Relaxed point defects in Ag2SnTe2S (Cmc21)

Each is one defect in a periodic cell, named by the atoms that it adds and removes. Nearby atoms may have rearranged, and its site needn't be the most stable one. Unless it was free, the lattice is the bulk crystal's, which may come from another functional.

Pd in place of one Ag atom (Ag15PdS8Sn8Te16, charge +1, atomic moments summing to 1.4 μB), relaxed in r2SCAN+rVV10:
48
Lattice="0 -7.5021 7.0838 0 -7.5021 -7.0838 13.3506 0 0" pbc="T T T"
Ag 1.939 -8.721 -3.634
Sn 6.677 -8.698 -3.571
Ag 4.686 -5.072 -3.569
Ag 8.604 -5.074 -3.563
Sn 13.338 -4.888 -3.611
Ag 11.439 -8.75 -3.523
Te 8.952 -9.939 -2.768
Te 4.38 -9.91 -2.742
Te 2.228 -6.148 -2.715
Te 11.095 -6.134 -2.707
S 0.044 -10.103 -2.592
S 6.649 -6.388 -2.597
Sn 6.673 -13.87 -0.027
Ag 11.417 -13.724 -0.003
Sn 13.343 -10.072 -0.039
Ag 4.671 -10.029 -0.004
Ag 8.608 -9.932 -0.04
Sn 6.647 -6.362 -0.036
Ag 1.893 -6.215 -0.004
Ag 11.48 -6.195 0.021
Sn 0.022 -2.537 -0.017
Ag 4.764 -2.53 -0.047
Ag 8.628 -2.484 -0.037
Pd 1.94 -13.713 0.065
Te 2.349 -1.242 0.715
Te 4.311 -12.673 0.772
Te 8.915 -12.566 0.788
Te 2.25 -8.816 0.822
Te 11.09 -8.83 0.815
Te 4.374 -5.116 0.84
Te 8.928 -5.118 0.771
Te 11.095 -1.336 0.834
S 0.065 -12.404 0.881
S 6.627 -8.673 0.936
S 0.038 -4.826 1.008
S 6.683 -1.164 0.957
Ag 11.429 -8.766 3.546
Ag 1.938 -8.744 3.533
Sn 6.688 -8.694 3.498
Ag 8.571 -5.052 3.488
Ag 4.743 -5.032 3.554
Sn 0.024 -4.921 3.566
Te 4.413 -9.945 4.311
Te 8.951 -9.942 4.322
Te 11.078 -6.137 4.35
S 0.018 -10.102 4.511
S 6.667 -6.4 4.504
Te 2.307 -6.197 4.545

Pd in place of one Ag atom (Ag15PdS8Sn8Te16, charge +3), relaxed in r2SCAN+rVV10:
48
Lattice="0 -7.5021 7.0838 0 -7.5021 -7.0838 13.3506 0 0" pbc="T T T"
Ag 1.951 -8.706 -3.618
Sn 6.675 -8.723 -3.576
Ag 4.681 -5.093 -3.586
Ag 8.606 -5.061 -3.555
Sn 0 -4.882 -3.602
Ag 11.434 -8.733 -3.515
Te 8.969 -9.948 -2.752
Te 4.363 -9.941 -2.738
Te 2.241 -6.148 -2.673
Te 11.088 -6.125 -2.689
S 0.04 -10.089 -2.6
S 6.652 -6.409 -2.61
Ag 4.763 -2.577 -0.091
Sn 6.648 -13.881 -0.026
Ag 11.462 -13.732 -0.007
Sn 13.34 -10.05 -0.041
Ag 4.645 -10.028 -0.002
Ag 8.604 -9.984 -0.026
Sn 6.64 -6.37 -0.044
Ag 1.857 -6.214 0.032
Ag 11.485 -6.202 0.036
Sn 0.021 -2.491 -0.005
Ag 8.609 -2.494 -0.048
Pd 1.928 -13.759 0.078
Te 2.403 -1.225 0.742
Te 4.256 -12.683 0.78
Te 8.921 -12.603 0.805
Te 11.064 -8.823 0.821
Te 4.351 -5.135 0.849
Te 8.931 -5.115 0.781
Te 11.065 -1.31 0.847
S 0.095 -12.389 0.88
Te 2.249 -8.807 0.853
S 6.625 -8.689 0.919
S 6.662 -1.181 0.943
S 0.024 -4.783 1.006
Sn 6.684 -8.714 3.485
Ag 11.455 -8.749 3.537
Ag 8.559 -5.037 3.487
Ag 1.918 -8.701 3.559
Ag 4.765 -5.043 3.551
Sn 0.014 -4.913 3.569
Te 4.383 -9.971 4.284
Te 8.977 -9.935 4.326
Te 11.055 -6.139 4.36
S 0.02 -10.094 4.522
S 6.672 -6.424 4.498
Te 2.307 -6.173 4.574

Pd in place of one Ag atom (Ag15PdS8Sn8Te16, atomic moments summing to 0.7 μB), relaxed in r2SCAN+rVV10:
48
Lattice="0 -7.5021 7.0838 0 -7.5021 -7.0838 13.3506 0 0" pbc="T T T"
Ag 1.907 -8.73 -3.603
Sn 6.672 -8.699 -3.569
Ag 8.609 -5.086 -3.571
Sn 13.316 -4.864 -3.636
Ag 11.447 -8.755 -3.539
Ag 4.7 -5.058 -3.549
Te 8.95 -9.926 -2.757
Te 4.382 -9.905 -2.732
Te 2.208 -6.127 -2.736
Te 11.096 -6.141 -2.698
S 0.026 -10.119 -2.578
S 6.649 -6.389 -2.595
Sn 6.669 -13.867 -0.012
Pd 1.97 -13.692 -0.022
Ag 11.444 -13.708 0.021
Ag 4.666 -10.081 0.004
Sn 13.346 -10.117 -0.03
Ag 8.588 -9.928 -0.031
Sn 6.65 -6.365 -0.033
Ag 1.896 -6.216 -0.021
Ag 11.479 -6.191 0.031
Sn 0.055 -2.509 -0.038
Ag 4.735 -2.515 -0.001
Ag 8.645 -2.494 -0.031
Te 4.317 -12.726 0.82
Te 8.922 -12.569 0.78
Te 2.249 -8.827 0.792
Te 11.094 -8.841 0.812
Te 4.385 -5.123 0.836
Te 8.925 -5.129 0.794
Te 11.113 -1.336 0.819
Te 2.337 -1.184 0.769
S 0.138 -12.449 0.872
S 6.603 -8.675 0.951
S 0.043 -4.806 0.966
S 6.699 -1.174 0.956
Ag 1.946 -8.76 3.516
Sn 6.681 -8.694 3.513
Ag 11.415 -8.743 3.54
Ag 8.577 -5.048 3.514
Sn 0.022 -4.924 3.528
Ag 4.73 -5.031 3.56
Te 8.946 -9.951 4.319
Te 4.412 -9.937 4.347
Te 11.081 -6.123 4.366
S 0.003 -10.08 4.494
S 6.661 -6.397 4.512
Te 2.266 -6.176 4.453

Pd in place of one Ag atom (Ag15PdS8Sn8Te16, charge +2, atomic moments summing to 0.7 μB), relaxed in r2SCAN+rVV10:
48
Lattice="0 -7.5021 7.0838 0 -7.5021 -7.0838 13.3506 0 0" pbc="T T T"
Ag 1.931 -8.694 -3.634
Sn 6.68 -8.718 -3.565
Ag 4.694 -5.07 -3.567
Ag 8.59 -5.079 -3.56
Sn 13.337 -4.884 -3.62
Ag 11.436 -8.742 -3.533
Te 8.96 -9.945 -2.76
Te 4.359 -9.919 -2.736
Te 2.238 -6.136 -2.694
Te 11.094 -6.129 -2.707
S 0.045 -10.093 -2.608
S 6.641 -6.406 -2.592
Ag 4.777 -2.564 -0.053
Sn 6.669 -13.886 -0.022
Ag 11.435 -13.704 0.003
Ag 4.656 -10.063 -0.005
Sn 13.334 -10.058 -0.05
Ag 8.606 -9.938 -0.029
Sn 6.655 -6.37 -0.031
Ag 1.885 -6.224 0.014
Ag 11.496 -6.181 0.021
Sn 0.03 -2.492 -0.031
Ag 8.623 -2.501 -0.041
Pd 1.944 -13.746 0.05
Te 2.405 -1.217 0.733
Te 4.274 -12.707 0.797
Te 8.903 -12.57 0.793
Te 2.26 -8.819 0.825
Te 11.089 -8.809 0.815
Te 4.362 -5.132 0.845
Te 8.933 -5.125 0.789
Te 11.091 -1.311 0.824
S 0.106 -12.398 0.862
S 6.608 -8.687 0.931
S 0.055 -4.785 0.98
S 6.683 -1.181 0.958
Ag 11.435 -8.759 3.542
Ag 1.944 -8.73 3.534
Sn 6.691 -8.702 3.494
Ag 8.562 -5.052 3.503
Sn 0.006 -4.908 3.543
Ag 4.748 -5.025 3.555
Te 4.395 -9.956 4.313
Te 8.954 -9.948 4.321
Te 11.07 -6.14 4.355
S 0.026 -10.092 4.498
S 6.654 -6.411 4.507
Te 2.301 -6.181 4.537

Pd in place of one Ag atom (Ag31PdS16Sn16Te32, charge -1), relaxed in r2SCAN+rVV10:
96
Lattice="0 -15.0041 0 -13.3506 -7.5021 0 0 -7.5021 -14.1677" pbc="T T T"
Ag -11.399 -21.262 -14.16
Ag -4.762 -24.967 -14.147
Ag -4.72 -17.46 -14.143
Ag -8.776 -17.34 -14.105
Te -11.142 -16.059 -13.462
Te -4.393 -20.104 -13.378
Te -8.947 -20.029 -13.4
Te -8.988 -12.609 -13.394
Te -4.377 -12.595 -13.368
Te -2.249 -8.852 -13.411
S -13.231 -27.477 -13.282
Te -11.079 -23.881 -13.348
Te -2.244 -16.343 -13.347
S -6.684 -23.623 -13.208
S -13.3 -19.911 -13.181
S -6.671 -16.146 -13.22
Sn -6.657 -23.684 -10.655
Ag -8.624 -20.059 -10.675
Sn -0.009 -19.887 -10.716
Ag -11.386 -16.301 -10.737
Sn -6.673 -16.181 -10.671
Ag -8.678 -12.611 -10.673
Ag -1.922 -8.812 -10.693
Ag -11.408 -23.832 -10.614
Ag -4.702 -20.097 -10.63
Sn -13.33 -19.956 -10.648
Ag -1.957 -16.313 -10.618
Ag -4.746 -12.533 -10.634
Te -8.91 -24.964 -9.845
Te -11.068 -21.194 -9.803
Te -2.234 -21.193 -9.823
Te -4.429 -17.45 -9.813
Te -8.945 -17.413 -9.846
Te -11.129 -13.688 -9.823
Te -2.261 -13.66 -9.814
Te -4.39 -9.907 -9.804
S -6.692 -21.367 -9.685
S -13.312 -17.615 -9.733
S -6.695 -13.861 -9.699
S -0.014 -17.594 -9.622
Sn -13.337 -17.588 -7.175
Sn -13.345 -25.041 -7.09
Sn -6.667 -21.33 -7.124
Ag -11.401 -21.206 -7.06
Ag -4.745 -17.463 -7.071
Ag -8.643 -17.422 -7.107
Sn -6.682 -13.837 -7.141
Ag -11.422 -13.706 -7.089
Ag -1.93 -13.684 -7.08
Ag -8.584 -9.955 -7.115
Ag -4.709 -9.95 -7.055
Ag -1.921 -6.176 -7.088
Te -11.054 -23.834 -6.26
Te -8.923 -20.06 -6.284
Te -4.409 -20.087 -6.264
Te -11.101 -16.327 -6.273
Te -2.273 -16.31 -6.263
Te -8.937 -12.581 -6.294
Te -4.425 -12.587 -6.279
Te -2.231 -8.817 -6.296
S -13.337 -19.87 -6.169
S -6.68 -16.132 -6.13
S -13.334 -12.354 -6.12
S -6.657 -8.626 -6.125
Ag -8.642 -20.118 -3.554
Sn -13.26 -19.97 -3.578
Sn -6.666 -16.195 -3.569
Ag -8.623 -12.603 -3.568
Sn -13.335 -12.415 -3.572
Ag -1.885 -8.861 -3.569
Sn -6.645 -8.687 -3.559
Ag -11.41 -16.341 -3.53
Ag -1.957 -16.292 -3.529
Ag -4.714 -12.573 -3.533
Ag -11.355 -8.808 -3.517
Ag -4.702 -5.089 -3.516
Te -8.923 -17.454 -2.75
Te -4.411 -17.448 -2.719
Te -11.088 -13.697 -2.735
Te -2.217 -13.648 -2.738
Te -8.889 -9.961 -2.72
Te -4.38 -9.934 -2.728
Te -2.22 -6.214 -2.744
Te -11.031 -21.213 -2.599
S -13.323 -17.667 -2.558
S -6.668 -13.881 -2.592
S -6.661 -6.383 -2.577
S -0.001 -2.605 -2.62
Pd -11.345 -20.993 -0.014
Sn -13.339 -17.648 -0.017
Ag -8.605 -17.48 -0.012
Sn -6.681 -13.81 -0.035
Ag -1.89 -13.719 -0.001
Sn -13.292 -10.08 -0.037
Sn -6.667 -6.319 -0.013
Ag -1.87 -6.22 -0.012
